Relaxed structures: Mn2FeGeN

In Mn2FeGeN, one Ge atom in 8 was replaced by Si or Sn. All runs used one cell of 40 atoms, in which the atoms and the lattice relaxed.

Mn2FeGeN (I4/mcm), spin-polarized, relaxed in PBEsol:
{"group": "I4/mcm", "cell": {"a": 5.199, "c": 7.48}, "sites": [["Fe", "4a", 0, 0, 0.25], ["Ge", "4b", 0, 0.5, 0.25], ["Mn", "8h", 0.2011, 0.2989, 0], ["N", "4c", 0, 0, 0]]}

Si substituting for Ge in Mn2FeGeN (I4/mcm), 1 in 8, spin-polarized, relaxed in PBEsol:
{"group": "I-4m2", "cell": {"a": 7.34, "c": 14.928}, "sites": [["Fe", "8g", 0.2467, 0.2467, 0.5], ["Fe", "8h", 0.2495, 0.2505, 0.25], ["Ge", "2a", 0, 0, 0], ["Ge", "2c", 0, 0.5, 0.25], ["Ge", "2d", 0, 0.5, 0.75], ["Ge", "4e", 0, 0, 0.25], ["Ge", "4f", 0, 0.5, 0.5006], ["Mn", "8i", 0, 0.1973, 0.3775], ["Mn", "8i", 0, 0.2013, 0.8755], ["Mn", "8i", 0, 0.2978, 0.6249], ["Mn", "8i", 0, 0.3001, 0.1247], ["N", "16j", 0.2493, 0.2502, 0.3751], ["Si", "2b", 0, 0, 0.5]]}

Sn substituting for Ge in Mn2FeGeN (I4/mcm), 1 in 8, spin-polarized, relaxed in PBEsol (doubtful):
{"group": "I-4m2", "cell": {"a": 7.383, "c": 15.1}, "sites": [["Fe", "8g", 0.2439, 0.2439, 0], ["Fe", "8h", 0.2476, 0.2524, 0.75], ["Ge", "2a", 0, 0, 0], ["Ge", "2c", 0, 0.5, 0.25], ["Ge", "2d", 0, 0.5, 0.75], ["Ge", "4e", 0, 0, 0.2497], ["Ge", "4f", 0, 0.5, 0.0016], ["Mn", "8i", 0, 0.203, 0.8739], ["Mn", "8i", 0, 0.2132, 0.3674], ["Mn", "8i", 0, 0.2947, 0.126], ["Mn", "8i", 0, 0.2986, 0.6237], ["N", "16j", 0.2489, 0.2502, 0.8748], ["Sn", "2b", 0, 0, 0.5]]}
